Relaxed structures: Fm-3m LiBr(100) on Pa-3 SrN2O6(100)

4 cells of LiBr(100) on 1 of SrN2O6(100), with [01-1] along [010]; the film is strained by −0.1% and −0.1% in the plane and +0.3% along its normal. The learned potential PET-MAD placed the film on the substrate, for up to three pairs of terminations. DFT then relaxed up to 6 Å on each side of the interface, with the rest of the substrate held and the rest of the film rigid, and the same atoms of each slab alone.

The strained slab of Fm-3m LiBr(100) alone (28 Br and 28 Li atoms), relaxed in r2SCAN+rVV10:
56
Lattice="7.684 0 0 0 7.684 0 0 0 30.24" pbc="T T F"
Br 1.935 3.366 6.906
Br 5.777 3.366 6.906
Br 1.935 7.208 6.906
Br 5.777 7.208 6.906
Li 0.014 1.448 7.142
Li 3.856 1.448 7.142
Li 0.014 5.29 7.142
Li 3.856 5.29 7.142
Li 1.933 3.371 9.621
Li 5.775 3.371 9.621
Li 1.933 7.213 9.621
Li 5.775 7.213 9.621
Br 0.013 1.447 9.705
Br 3.855 1.447 9.705
Br 0.013 5.289 9.705
Br 3.855 5.289 9.705
Li 0.012 1.449 12.39
Li 3.854 1.449 12.39
Br 1.933 3.37 12.39
Br 5.775 3.37 12.39
Li 0.012 5.291 12.39
Li 3.854 5.291 12.39
Br 1.933 7.212 12.39
Br 5.775 7.212 12.39
Br 0.012 1.449 15.12
Br 3.854 1.449 15.12
Li 1.933 3.37 15.12
Li 5.775 3.37 15.12
Br 0.012 5.291 15.12
Br 3.854 5.291 15.12
Li 1.933 7.212 15.12
Li 5.775 7.212 15.12
Li 0.012 1.449 17.849
Li 3.854 1.449 17.849
Br 1.933 3.37 17.849
Br 5.775 3.37 17.849
Li 0.012 5.291 17.849
Li 3.854 5.291 17.849
Br 1.933 7.212 17.849
Br 5.775 7.212 17.849
Br 0.014 1.446 20.535
Br 3.856 1.446 20.535
Br 0.014 5.288 20.535
Br 3.856 5.288 20.535
Li 1.945 3.377 20.619
Li 5.787 3.377 20.619
Li 1.945 7.219 20.619
Li 5.787 7.219 20.619
Li 0.013 1.45 23.098
Li 3.855 1.45 23.098
Li 0.013 5.293 23.098
Li 3.855 5.293 23.098
Br 1.934 3.366 23.334
Br 5.776 3.366 23.334
Br 1.934 7.208 23.334
Br 5.776 7.208 23.334
